Relaxed structures from a DFT study of the Σ59 (553)[1-10] symmetric tilt grain boundary in rock-salt TiC

They can include metastable forms and reference structures, such as a clean host or a free molecule. Learned potentials proposed many of the starting structures, and made any amorphous part.

One form of the boundary (92 C and 92 Ti atoms), relaxed in r2SCAN:
184
Lattice="6.1201 0 0 -1.53 11.7524 0 0 0 26.3282" pbc="T T T"
C 1.532 5.33 0.007
C 4.59 5.33 0.003
Ti 0.001 0.777 0.309
Ti 3.06 0.778 0.309
C 0 7.911 0.493
C 3.061 7.91 0.494
Ti 1.53 3.339 0.92
Ti 4.591 3.341 0.901
C 1.529 10.534 1.101
C 4.593 10.534 1.1
Ti 0.005 5.916 1.388
Ti 3.057 5.917 1.383
C 1.531 1.376 1.788
C 4.591 1.378 1.774
Ti 1.532 8.504 1.843
Ti 4.59 8.509 1.837
C 0.004 3.941 2.348
C 3.057 3.94 2.35
Ti 0.001 11.147 2.47
Ti 3.06 11.148 2.47
C 1.53 6.506 2.781
C 4.591 6.507 2.772
Ti -0.008 1.965 3.191
Ti 3.071 1.965 3.19
C 3.062 9.123 3.246
C 0 9.136 3.258
Ti 4.591 4.596 3.668
Ti 1.531 4.591 3.753
C 1.55 11.702 4.023
C 4.572 11.702 4.023
Ti 0.001 7.133 4.093
Ti 3.06 7.131 4.09
Ti 1.539 9.655 4.484
Ti 4.582 9.654 4.481
C 4.591 2.551 4.698
C 1.531 2.559 4.848
C 0.003 5.258 5.207
C 3.057 5.257 5.207
Ti 4.591 0.484 5.354
C 1.53 7.775 5.443
C 4.59 7.777 5.439
Ti 1.531 0.347 5.471
Ti -0.128 3.434 6.016
Ti 3.19 3.435 6.017
C 1.531 2.196 6.307
Ti 1.529 6.13 6.588
Ti 4.592 6.098 6.584
Ti -0.005 8.583 6.591
Ti 3.065 8.576 6.585
C 1.529 10.148 6.813
C 4.576 10.137 6.834
C 1.544 11.505 7.016
C 4.577 11.499 7.016
C 4.594 3.734 7.798
C 0.004 7.013 7.846
C 3.056 7.013 7.849
Ti 0.055 1.554 7.928
Ti 3.004 1.557 7.929
C -0.179 3.692 8.4
C 3.244 3.695 8.395
Ti -0.001 10.848 8.488
Ti 3.059 10.888 8.493
Ti 1.527 8.17 9.079
Ti 4.591 8.166 9.072
C 4.589 1.046 9.248
C 1.529 1.059 9.231
Ti -0.016 5.616 9.544
Ti 3.076 5.617 9.544
C 1.532 10.165 9.795
C 4.587 10.167 9.798
Ti 1.527 3.037 10.062
Ti 4.59 3.003 10.074
C 0 7.608 10.404
C 3.059 7.609 10.405
Ti -0.003 0.43 10.7
Ti 3.062 0.432 10.7
C 1.529 5.032 10.775
C 4.589 5.037 10.819
Ti -0.002 9.601 11.255
Ti 3.061 9.6 11.254
C 0.015 2.449 11.424
C 3.043 2.448 11.425
Ti 1.53 7.031 11.809
Ti 4.588 7.024 11.808
C 0 11.583 12.06
C 3.059 11.583 12.063
Ti -0.004 4.428 12.296
Ti 3.062 4.429 12.295
C 1.528 8.999 12.658
C 4.59 9.001 12.658
Ti 1.53 1.827 12.858
Ti 4.588 1.824 12.863
C 0.001 6.423 13.167
C 3.058 6.423 13.171
Ti 1.53 10.975 13.473
Ti 4.589 10.975 13.474
C 1.529 3.843 13.658
C 4.59 3.841 13.657
Ti -0.001 8.412 14.065
Ti 3.06 8.413 14.084
C -0.003 1.218 14.264
C 3.061 1.219 14.265
Ti 1.533 5.835 14.547
Ti 4.586 5.836 14.552
C -0.001 10.374 14.938
Ti 0 3.244 15.001
Ti 3.058 3.248 15.007
C 3.059 10.376 14.952
C 1.533 7.812 15.514
C 4.586 7.811 15.513
Ti 1.53 0.605 15.634
Ti 4.589 0.606 15.634
C -0.001 5.245 15.936
C 3.06 5.246 15.945
C 1.529 2.629 16.41
C 4.59 2.616 16.422
Ti 1.519 9.787 16.354
Ti 4.598 9.788 16.355
Ti 0 7.156 16.832
Ti 3.059 7.162 16.917
C 0.018 0.05 17.188
C 3.04 0.05 17.187
Ti 1.53 4.622 17.254
Ti 4.59 4.619 17.257
Ti 0.008 2.099 17.645
Ti 3.052 2.098 17.648
C -0.001 9.201 17.862
C 3.059 9.193 18.012
C 1.533 6.495 18.371
C 4.587 6.494 18.371
Ti -0.001 11.268 18.518
C 0 3.976 18.603
C 3.06 3.978 18.607
Ti 3.059 11.405 18.635
Ti 1.4 8.317 19.181
Ti 4.719 8.318 19.18
C 3.059 9.557 19.471
Ti 1.525 3.177 19.749
Ti -0.002 5.655 19.748
Ti 4.595 3.169 19.755
Ti 3.061 5.623 19.752
C 0.014 1.615 19.998
C 3.061 1.604 19.977
C 3.046 0.248 20.18
C 0.013 0.254 20.18
C 1.534 4.739 21.013
C 4.586 4.74 21.01
C -0.004 8.018 20.962
Ti 1.586 10.195 21.093
Ti 4.535 10.198 21.092
C 1.346 8.057 21.559
C 4.769 8.061 21.564
Ti 1.531 0.864 21.657
Ti 4.591 0.904 21.652
Ti -0.001 3.586 22.236
Ti 3.064 3.583 22.243
C 0.001 10.707 22.412
C 3.061 10.693 22.395
Ti 1.514 6.135 22.708
Ti 4.606 6.136 22.709
C 0.003 1.585 22.962
C 3.059 1.587 22.959
Ti 0 8.75 23.238
Ti 3.063 8.715 23.226
C 1.531 4.143 23.569
C 4.59 4.145 23.568
C 3.061 6.721 23.939
Ti 1.528 11.321 23.864
Ti 4.593 11.322 23.864
C 0.001 6.715 23.983
Ti 1.53 2.152 24.418
Ti 4.592 2.151 24.419
C 1.547 9.304 24.589
C 4.575 9.304 24.588
Ti 0.002 4.728 24.972
Ti 3.06 4.721 24.973
C 1.531 0.17 25.227
C 4.591 0.17 25.224
Ti 1.528 7.324 25.459
Ti 4.594 7.324 25.46
C 0 2.751 25.822
C 3.062 2.753 25.822
Ti 0.002 9.929 26.027
Ti 3.06 9.925 26.022

One form of the boundary (44 C and 44 Ti atoms), relaxed in r2SCAN:
88
Lattice="3.0601 0 0 1.53 11.7524 0 0 0 25.3777" pbc="T T T"
C 2.295 2.837 0.181
Ti 2.295 10.034 0.335
C 0.765 5.403 0.604
Ti 2.295 0.872 1.043
C 2.295 8.028 1.116
Ti 0.765 3.466 1.545
Ti 2.295 5.995 1.946
C 3.825 10.613 1.91
Ti 3.825 8.541 2.354
C 0.765 1.443 2.584
C 2.295 4.101 2.999
Ti 2.295 11.17 3.242
C 3.825 6.655 3.267
Ti 2.295 2.274 3.845
Ti 0.765 4.869 4.437
Ti 2.295 7.367 4.444
C 3.825 8.99 4.655
C 3.825 10.325 4.93
C 0.765 3.093 5.489
C 0.765 1.785 5.7
C 2.295 5.807 5.704
Ti 2.295 0.233 6.018
Ti 2.295 9.5 6.419
Ti 3.825 6.763 6.969
Ti 2.295 4.183 7.299
C 2.295 11.308 7.3
C 3.825 8.73 7.696
Ti 0.765 1.473 8.164
C 2.295 6.119 8.274
C 0.765 3.541 8.634
Ti 3.825 10.697 8.698
Ti 2.295 8.132 9.169
C 2.295 0.956 9.446
Ti 0.765 5.535 9.645
C 2.295 10.098 10.053
Ti 2.295 2.951 10.229
C 3.825 7.526 10.529
Ti 0.765 0.319 10.905
C 2.295 4.924 11.024
Ti 3.825 9.506 11.453
C 0.765 2.334 11.628
Ti 2.295 6.942 11.917
C 3.825 11.49 12.321
Ti 0.765 4.358 12.381
C 2.295 8.916 12.87
Ti 2.295 1.718 13.024
C 3.825 6.349 13.292
Ti 2.295 10.88 13.732
C 2.295 3.724 13.805
Ti 3.825 8.286 14.234
C 0.765 1.14 14.598
Ti 2.295 5.758 14.635
Ti 0.765 3.211 15.043
C 3.825 10.309 15.273
C 2.295 7.651 15.688
Ti 2.295 0.582 15.931
C 0.765 5.098 15.956
Ti 2.295 9.479 16.533
Ti 2.295 4.385 17.133
Ti 3.825 6.883 17.126
C 0.765 2.762 17.344
C 0.765 1.427 17.619
C 3.825 8.66 18.178
C 2.295 5.945 18.393
C 3.825 9.968 18.389
Ti 2.295 11.52 18.706
Ti 2.295 2.253 19.108
Ti 0.765 4.989 19.658
C 2.295 0.444 19.989
Ti 2.295 7.57 19.988
C 0.765 3.022 20.384
Ti 3.825 10.279 20.853
C 2.295 5.634 20.962
C 3.825 8.212 21.323
Ti 0.765 1.055 21.387
Ti 2.295 3.621 21.858
C 2.295 10.796 22.135
Ti 3.825 6.217 22.333
C 2.295 1.655 22.741
Ti 2.295 8.801 22.917
C 0.765 4.227 23.218
Ti 3.825 11.434 23.594
C 2.295 6.829 23.712
Ti 0.765 2.247 24.142
C 3.825 9.418 24.317
Ti 2.295 4.811 24.606
C 0.765 0.263 25.01
Ti 3.825 7.394 25.07

One form of the boundary (92 C and 92 Ti atoms), relaxed in r2SCAN:
184
Lattice="6.1201 0 0 -1.53 11.7524 0 0 0 26.2799" pbc="T T T"
C 1.518 5.321 0.047
C 4.582 5.328 0.045
Ti 3.046 0.777 0.348
Ti -0.011 0.779 0.352
C -0.015 7.906 0.526
C 3.049 7.909 0.522
Ti 1.518 3.344 0.961
Ti 4.578 3.341 0.967
C 1.517 10.533 1.132
C 4.575 10.534 1.131
Ti -0.01 5.915 1.419
Ti 3.046 5.912 1.424
C 1.516 1.38 1.848
C 4.579 1.384 1.847
Ti 1.518 8.501 1.862
Ti 4.578 8.502 1.866
C -0.014 3.931 2.419
C 3.049 3.934 2.409
Ti -0.012 11.142 2.51
Ti 3.048 11.145 2.509
C 1.518 6.506 2.803
C 4.58 6.506 2.802
Ti -0.014 1.949 3.247
Ti 3.045 1.954 3.237
C -0.011 9.13 3.271
C 3.049 9.13 3.264
Ti 1.509 4.604 3.768
Ti 4.581 4.614 3.784
Ti 0 7.134 4.118
Ti 3.044 7.14 4.112
C 1.523 11.681 4.06
C 4.572 11.686 4.062
Ti 1.526 9.639 4.498
Ti 4.576 9.639 4.5
C 4.567 2.547 4.92
C 1.516 2.566 4.897
C -0.024 5.313 5.238
C 3.06 5.316 5.211
C 1.525 7.789 5.449
C 4.581 7.787 5.447
Ti 1.514 0.263 5.492
Ti 4.574 0.38 5.461
Ti 2.973 3.55 6.08
Ti 0.034 3.557 6.204
C 1.515 2.101 6.324
C 4.554 2.244 6.399
Ti 4.584 6.179 6.594
Ti 0.008 8.581 6.596
Ti 3.041 8.576 6.603
Ti 1.524 6.1 6.715
C 1.536 10.063 6.922
C 4.605 10.066 6.904
C 1.544 11.435 7.064
C 4.584 11.432 7.055
Ti 3.072 1.459 7.836
Ti 0.009 1.503 7.89
C 3.071 7.034 7.876
C -0.027 7.065 7.884
C 1.404 4.339 8.063
C 0.219 3.673 8.451
Ti 3.067 10.845 8.515
Ti 0.006 10.851 8.522
Ti 1.529 8.207 9.095
Ti 4.59 8.189 9.087
C 1.553 1.058 9.243
C 4.597 1.07 9.242
Ti 0.046 5.613 9.537
Ti 2.991 5.651 9.53
C 1.536 10.172 9.835
C 4.598 10.172 9.841
Ti 1.515 2.991 10.13
Ti 4.695 3.005 10.118
C 0.008 7.615 10.418
C 3.058 7.594 10.418
Ti 0.015 0.403 10.706
Ti 3.075 0.447 10.698
C 4.58 5.026 10.762
C 1.541 5.04 10.868
Ti 0.007 9.6 11.284
Ti 3.068 9.6 11.279
C 0.016 2.45 11.431
C 3.094 2.45 11.425
Ti 1.537 7.031 11.826
Ti 4.596 7.026 11.812
C 0.013 11.582 12.084
C 3.072 11.581 12.084
Ti 3.08 4.429 12.282
Ti 0.018 4.454 12.319
C 1.541 9.002 12.69
C 4.6 8.996 12.685
Ti 1.55 1.815 12.886
Ti 4.601 1.817 12.88
C 0.008 6.425 13.185
C 3.072 6.431 13.187
Ti 1.544 10.976 13.488
Ti 4.601 10.973 13.492
C 1.541 3.843 13.662
C 4.605 3.847 13.666
Ti 0.012 8.411 14.107
Ti 3.072 8.408 14.101
C 0.015 1.219 14.271
C 3.073 1.219 14.272
Ti 1.545 5.841 14.564
Ti 4.6 5.838 14.559
Ti 0.012 3.25 15.006
Ti 3.072 3.252 15.002
C 0.011 10.368 14.987
C 3.074 10.373 14.988
C 1.541 7.819 15.549
Ti 1.542 0.608 15.648
Ti 4.602 0.61 15.65
C 4.604 7.821 15.559
C 0.01 5.247 15.941
C 3.072 5.246 15.943
C 1.541 2.622 16.404
C 4.601 2.622 16.411
Ti 1.545 9.798 16.377
Ti 4.604 9.803 16.387
Ti 0.009 7.139 16.924
Ti 3.081 7.148 16.908
C 0.019 0.066 17.202
C 3.067 0.071 17.2
Ti 1.546 4.612 17.252
Ti 4.59 4.618 17.258
Ti 0.014 2.114 17.64
Ti 3.064 2.114 17.638
C 3.074 9.187 18.037
C 0.023 9.205 18.06
C 1.53 6.436 18.351
C 4.614 6.439 18.378
C 0.009 3.965 18.587
C 3.065 3.963 18.589
Ti 0.017 11.372 18.601
Ti 3.076 11.49 18.632
Ti 1.617 8.203 19.219
Ti 4.556 8.196 19.344
C 0.036 9.508 19.539
C 3.075 9.651 19.464
Ti 1.549 3.176 19.743
Ti 4.583 3.172 19.736
Ti 0.006 5.573 19.734
Ti 3.066 5.652 19.855
C -0.015 1.687 20.044
C 3.054 1.69 20.062
C 0.006 0.32 20.195
C 3.046 0.317 20.204
C 1.519 4.719 21.016
C 4.617 4.688 21.024
Ti 4.581 10.249 21.03
Ti 1.518 10.293 20.976
C 3.186 7.413 21.203
C 4.371 8.08 21.591
Ti 1.523 0.907 21.655
Ti 4.584 0.901 21.662
Ti 3.061 3.545 22.235
Ti 0 3.564 22.227
C -0.007 10.682 22.382
C 3.037 10.694 22.383
Ti 1.599 6.101 22.67
Ti 4.544 6.14 22.677
C -0.008 1.581 22.981
C 3.054 1.581 22.975
Ti -0.104 8.748 23.258
Ti 3.075 8.761 23.27
C 4.582 4.138 23.558
C 1.532 4.158 23.558
Ti 1.515 11.305 23.838
Ti 4.575 11.35 23.846
C 0.01 6.727 23.902
C 3.049 6.712 24.008
Ti 1.522 2.152 24.419
Ti 4.583 2.153 24.424
C 1.496 9.302 24.565
C 4.574 9.303 24.571
Ti -0.006 4.726 24.952
Ti 3.053 4.721 24.966
C 1.519 0.171 25.224
C 4.577 0.171 25.224
Ti 1.51 7.323 25.422
Ti 4.572 7.299 25.459
C -0.01 2.756 25.825
C 3.05 2.751 25.83
Ti -0.011 9.936 26.02
Ti 3.04 9.937 26.026

One form of the boundary (44 C and 44 Ti atoms), relaxed in r2SCAN:
88
Lattice="3.0601 0 0 1.53 11.7524 0 0 0 25.6188" pbc="T T T"
C 1.53 5.117 0.145
Ti 3.06 0.547 0.446
C 3.06 7.723 0.705
Ti 1.53 3.137 1.021
C 1.53 10.312 1.294
Ti 3.06 5.693 1.485
C 1.53 1.154 1.885
Ti 1.53 8.347 2.065
C 3.06 3.741 2.477
Ti 3.06 10.894 2.658
C 1.53 6.3 2.923
Ti 3.06 1.741 3.227
C 3.06 8.896 3.592
Ti 1.53 4.354 3.842
Ti 3.06 6.865 4.099
C 1.53 11.491 4.142
C 1.53 2.384 4.79
Ti 1.53 9.492 4.956
Ti 1.53 0.284 5.403
C 3.06 5.202 5.433
C 1.53 2.321 6.148
C 3.06 10.287 6.404
Ti 3.06 6.991 6.689
Ti 1.53 4.463 6.923
C 3.06 9.087 7.045
Ti 3.06 1.948 7.695
C 1.53 6.432 7.889
C 3.06 3.844 8.381
Ti 3.06 11.012 8.367
Ti 1.53 8.395 8.841
C 1.53 1.239 8.978
Ti 3.06 5.794 9.335
C 1.53 10.401 9.559
Ti 1.53 3.267 9.872
C 3.06 7.834 10.132
Ti 3.06 0.674 10.477
C 1.53 5.225 10.692
Ti 3.06 9.801 11.069
C 3.06 2.641 11.256
Ti 1.53 7.22 11.568
C 1.53 0.049 11.846
Ti 3.06 4.626 12.11
C 1.53 9.215 12.42
Ti 1.53 2.043 12.669
C 3.06 6.636 12.954
Ti 1.53 11.205 13.255
C 1.53 4.03 13.514
Ti 3.06 8.615 13.83
C 3.06 1.44 14.103
Ti 1.53 6.059 14.295
C 3.06 10.599 14.694
Ti 3.06 3.405 14.874
C 1.53 8.011 15.286
Ti 1.53 0.858 15.467
C 3.06 5.453 15.732
Ti 1.53 10.011 16.036
C 1.53 2.856 16.402
Ti 3.06 7.398 16.652
Ti 1.53 4.887 16.909
C 3.06 0.261 16.952
C 3.06 9.368 17.6
Ti 3.06 2.26 17.766
C 1.53 6.55 18.243
Ti 3.06 11.469 18.213
C 3.06 9.432 18.957
C 1.53 1.465 19.214
Ti 1.53 4.761 19.498
Ti 3.06 7.29 19.732
C 1.53 2.665 19.854
Ti 1.53 9.805 20.504
C 3.06 5.32 20.698
Ti 1.53 0.741 21.176
C 1.53 7.908 21.19
Ti 3.06 3.358 21.651
C 3.06 10.513 21.787
Ti 1.53 5.958 22.144
C 3.06 1.351 22.369
Ti 3.06 8.485 22.681
C 1.53 3.919 22.942
Ti 1.53 11.078 23.286
C 3.06 6.527 23.501
Ti 1.53 1.951 23.878
C 1.53 9.111 24.066
Ti 3.06 4.532 24.378
C 3.06 11.703 24.655
Ti 1.53 7.126 24.92
C 3.06 2.538 25.229
Ti 3.06 9.709 25.478

One form of the boundary (42 C and 42 Ti atoms), relaxed in r2SCAN:
84
Lattice="3.0601 0 0 1.53 11.7524 0 0 0 24.2946" pbc="T T T"
Ti 3.06 9.658 0.239
C 1.53 5.099 0.409
Ti 3.06 0.477 0.642
Ti 1.53 3.106 1.119
C 3.06 7.685 1.107
C 1.53 10.266 1.691
Ti 3.06 5.696 1.819
C 1.53 1.088 2.044
C 3.06 3.66 2.53
Ti 1.53 8.256 2.521
Ti 3.06 10.881 3.022
Ti 3.06 1.71 3.217
C 1.53 6.237 3.373
Ti 1.53 4.182 3.88
C 3.06 8.892 4.044
C 1.53 11.683 4.636
Ti 3.06 6.637 4.789
C 3.06 3.011 5.34
C 3.06 4.476 5.317
Ti 1.53 9.407 5.338
Ti 1.53 1.297 5.378
C 1.53 11.661 6.141
C 1.53 7.592 6.405
Ti 1.53 4.384 6.793
C 1.53 6.523 7.252
Ti 3.06 1.916 7.503
Ti 3.06 11.17 7.781
C 3.06 3.882 8.17
Ti 1.53 8.419 8.406
C 1.53 1.285 8.702
Ti 3.06 5.839 8.986
C 1.53 10.433 9.044
Ti 1.53 3.293 9.616
C 3.06 7.86 9.655
Ti 3.06 0.7 10.12
C 1.53 5.28 10.331
Ti 3.06 9.87 10.545
C 3.06 2.68 10.99
Ti 1.53 7.236 11.158
C 1.53 0.097 11.447
Ti 3.06 4.657 11.81
C 1.53 9.266 11.907
Ti 1.53 2.095 12.386
C 3.06 6.653 12.557
Ti 1.53 11.275 12.789
C 1.53 4.067 13.254
Ti 3.06 8.646 13.266
C 3.06 1.486 13.838
Ti 1.53 6.056 13.966
C 3.06 10.664 14.191
Ti 3.06 3.496 14.668
C 1.53 8.092 14.677
Ti 1.53 0.871 15.169
Ti 1.53 10.042 15.364
C 3.06 5.515 15.521
Ti 3.06 7.57 16.027
C 1.53 2.86 16.192
C 3.06 0.069 16.783
Ti 1.53 5.115 16.936
Ti 3.06 2.346 17.486
C 1.53 7.277 17.464
C 1.53 8.741 17.487
Ti 3.06 10.455 17.525
C 3.06 0.091 18.288
C 3.06 4.161 18.552
Ti 3.06 7.369 18.94
C 3.06 5.23 19.399
Ti 1.53 9.837 19.65
Ti 1.53 0.583 19.928
C 1.53 7.871 20.317
Ti 3.06 3.333 20.554
C 3.06 10.467 20.85
Ti 1.53 5.913 21.133
C 3.06 1.319 21.191
C 1.53 3.893 21.803
Ti 3.06 8.46 21.763
Ti 1.53 11.053 22.268
C 3.06 6.472 22.478
Ti 1.53 1.882 22.692
C 1.53 9.072 23.137
Ti 3.06 4.516 23.305
C 3.06 11.655 23.594
Ti 1.53 7.095 23.958
C 3.06 2.487 24.054

One form of the boundary (84 C and 84 Ti atoms), relaxed in r2SCAN:
168
Lattice="6.1201 0 0 -1.53 11.7524 0 0 0 24.0532" pbc="T T T"
C 1.553 1.588 0.181
C 4.609 1.587 0.179
Ti 4.608 8.81 0.349
Ti 1.549 8.787 0.385
C 0.021 4.174 0.718
C 3.079 4.172 0.72
Ti 0.03 11.365 0.984
Ti 3.07 11.37 0.987
C 4.609 6.802 1.221
C 1.547 6.803 1.258
Ti 0.025 2.22 1.579
Ti 3.076 2.214 1.582
C 0.028 9.387 1.838
C 3.07 9.391 1.833
Ti 4.61 4.748 2.03
Ti 1.552 4.79 2.026
C 0.02 0.214 2.515
C 3.081 0.169 2.536
Ti -0.051 7.395 2.503
Ti 3.149 7.394 2.505
C 1.552 2.762 3.084
C 4.61 2.8 3.052
Ti 4.604 9.951 3.14
Ti 1.554 9.842 3.243
C 0.022 5.434 3.421
C 3.075 5.439 3.428
Ti 1.552 0.84 3.752
Ti 4.609 0.898 3.767
C 4.581 8.08 4.17
Ti 0.017 3.511 4.514
Ti 3.091 3.513 4.512
Ti 1.541 6.007 4.592
Ti 4.615 5.997 4.597
C -0.181 8.595 4.624
C 3.233 8.666 4.597
C -0.202 1.627 5.742
C 3.373 1.62 5.726
C 1.542 4.344 5.734
C 4.603 4.358 5.772
Ti -0.013 10.467 5.844
Ti 3.002 10.48 5.819
C 2.285 0.715 5.946
C 0.899 0.734 5.985
C 4.649 0.899 6.027
Ti 1.494 8.048 6.368
Ti 4.555 8.046 6.411
Ti -0.008 5.382 6.995
Ti 3.051 5.38 6.993
C 1.52 9.913 7.128
C 4.536 9.941 7.104
Ti 1.517 2.832 7.345
Ti 4.582 2.858 7.323
C -0.012 7.365 7.669
C 3.023 7.359 7.666
Ti 3.057 0.165 8.017
Ti 6.069 0.178 7.999
C 1.516 4.757 8.291
C 4.577 4.781 8.302
Ti -0.019 9.345 8.601
Ti 3.031 9.348 8.597
C -0.011 2.189 8.671
C 3.039 2.187 8.669
Ti 1.511 6.777 9.129
Ti 4.571 6.779 9.135
C -0.023 11.373 9.297
C 3.04 11.366 9.325
Ti -0.017 4.165 9.653
Ti 3.045 4.163 9.655
C 1.506 8.77 9.948
C 4.57 8.77 9.944
Ti 1.514 1.586 10.177
Ti 4.569 1.591 10.185
C -0.019 6.171 10.495
C 3.04 6.17 10.494
Ti 1.508 10.749 10.809
Ti 4.57 10.752 10.804
C 1.512 3.552 11.026
C 4.573 3.552 11.025
Ti -0.021 8.174 11.337
Ti 3.039 8.174 11.337
C -0.02 0.979 11.599
C 3.041 0.981 11.608
Ti 1.515 5.572 11.844
Ti 4.567 5.573 11.846
C -0.019 10.165 12.206
C 3.038 10.165 12.208
Ti -0.018 2.942 12.376
Ti 3.041 2.965 12.412
C 1.511 7.581 12.747
C 4.569 7.578 12.745
Ti 1.52 0.382 13.014
Ti 4.56 0.387 13.01
C -0.019 4.95 13.248
C 3.043 4.95 13.284
Ti 1.514 9.538 13.609
Ti 4.565 9.533 13.605
C 1.52 2.362 13.859
C 4.562 2.365 13.865
Ti -0.02 7.005 14.057
Ti 3.038 6.962 14.053
Ti 1.441 4.359 14.532
Ti 4.641 4.357 14.53
C 4.57 11.539 14.541
C 1.51 11.583 14.562
C -0.02 8.952 15.079
C 3.038 8.991 15.111
Ti -0.014 1.801 15.166
Ti 3.036 1.91 15.27
C 4.568 6.318 15.447
C 1.515 6.313 15.455
Ti -0.019 10.855 15.794
Ti 3.038 10.913 15.778
C 0.009 3.672 16.197
Ti 1.499 8.239 16.539
Ti 4.573 8.241 16.541
C 1.357 3.086 16.624
Ti 3.049 5.745 16.618
Ti -0.025 5.755 16.624
C 4.771 3.158 16.651
Ti 1.588 1.272 17.846
C -0.012 7.394 17.799
C 3.048 7.408 17.76
C 1.217 10.132 17.753
C 4.792 10.125 17.769
Ti 4.603 1.285 17.871
C 2.305 11.038 17.973
C 3.691 11.019 18.011
C -0.059 10.853 18.054
Ti 0.035 3.706 18.438
Ti 3.096 3.704 18.394
Ti 1.539 6.373 19.019
Ti 4.598 6.371 19.021
C 0.054 1.812 19.131
C 3.07 1.839 19.154
Ti 0.008 8.895 19.349
Ti 3.073 8.92 19.372
C 1.567 4.393 19.693
C 4.602 4.387 19.696
Ti -1.479 11.575 20.026
Ti 1.533 11.587 20.043
C 0.013 6.972 20.329
C 3.074 6.995 20.318
Ti 1.56 2.404 20.624
Ti 4.609 2.407 20.628
C 1.552 9.565 20.696
C 4.601 9.564 20.698
Ti 0.019 4.973 21.162
Ti 3.079 4.976 21.156
C 4.613 0.38 21.324
C 1.55 0.387 21.352
Ti 1.545 7.59 21.682
Ti 4.607 7.587 21.679
C 0.021 2.982 21.97
C 3.084 2.983 21.974
Ti 0.021 10.161 22.212
Ti 3.077 10.166 22.204
C 1.55 5.582 22.521
C 4.609 5.582 22.522
Ti 0.02 1 22.831
Ti 3.082 1.003 22.835
C 0.017 8.201 23.052
C 3.078 8.201 23.052
Ti 1.551 3.578 23.364
Ti 4.611 3.578 23.364
C 1.549 10.772 23.634
C 4.61 10.774 23.626
Ti 0.023 6.18 23.872
Ti 3.075 6.18 23.871

The cleaved cell (44 C and 44 Ti atoms, net moment 5.7 μB), relaxed in r2SCAN:
88
Lattice="3.0601 0 0 1.53 11.7524 0 0 0 38.6188" pbc="T T F"
C 3.135 5.317 6.635
C 1.694 8.724 7.234
Ti 3.158 7.068 7.308
Ti 1.614 4.622 7.759
C 1.313 9.801 7.785
Ti 3.135 1.925 8.523
C 1.615 6.481 8.69
Ti 3.139 10.984 9.095
C 3.137 3.798 9.174
C 1.604 1.22 9.696
Ti 1.59 8.361 9.663
Ti 3.132 5.826 10.122
C 1.596 10.412 10.376
Ti 1.604 3.266 10.658
C 3.133 7.827 10.918
Ti 3.13 0.648 11.268
C 1.605 5.219 11.473
Ti 3.126 9.806 11.844
C 3.132 2.627 12.038
Ti 1.599 7.211 12.372
C 1.599 0.047 12.621
Ti 3.132 4.618 12.894
C 1.6 9.208 13.211
Ti 1.602 2.033 13.449
C 3.131 6.625 13.741
Ti 1.599 11.196 14.04
C 1.601 4.02 14.295
Ti 3.13 8.607 14.611
C 3.131 1.431 14.887
Ti 1.601 6.045 15.081
C 3.13 10.59 15.48
Ti 3.131 3.394 15.656
C 1.601 8.003 16.075
Ti 1.601 0.848 16.248
C 3.131 5.441 16.518
Ti 1.601 10.004 16.818
C 1.6 2.846 17.182
Ti 3.132 7.385 17.432
C 0.071 0.252 17.736
Ti 1.602 4.873 17.692
C 3.128 9.354 18.391
Ti 3.13 2.251 18.548
C 1.598 6.54 19.03
Ti 3.131 11.461 18.996
C 3.128 9.427 19.746
C 1.6 1.461 19.994
Ti 1.595 4.763 20.287
Ti 3.126 7.289 20.519
C 1.597 2.663 20.63
Ti 1.595 9.799 21.292
C 3.126 5.319 21.487
Ti 1.595 0.738 21.958
C 1.595 7.903 21.977
Ti 3.126 3.36 22.439
C 3.125 10.509 22.567
Ti 1.596 5.958 22.938
C 3.125 1.353 23.142
Ti 3.125 8.482 23.478
C 1.595 3.927 23.727
Ti 1.594 11.07 24.065
C 3.125 6.53 24.298
Ti 1.595 1.951 24.646
C 1.594 9.104 24.851
Ti 3.128 4.547 25.172
C 3.123 11.698 25.419
Ti 1.595 7.127 25.721
C 3.126 2.545 25.989
Ti 3.123 9.709 26.271
C 1.597 5.138 26.574
Ti 3.124 0.533 26.808
C 3.124 7.724 27.144
Ti 1.601 3.137 27.367
C 1.587 10.303 27.681
Ti 3.13 5.733 27.927
C 1.588 1.16 28.24
Ti 1.591 8.346 28.479
C 3.131 3.737 28.835
Ti 3.118 10.937 29.039
Ti 3.132 1.69 29.522
C 1.592 6.313 29.48
C 3.117 8.929 30.038
Ti 1.598 4.297 30.112
C 1.569 11.527 30.506
Ti 3.122 6.979 30.653
Ti 1.585 9.64 31.224
C 0.548 3.062 31.458
Ti 1.564 0.574 31.732
C 2.986 2.078 31.984
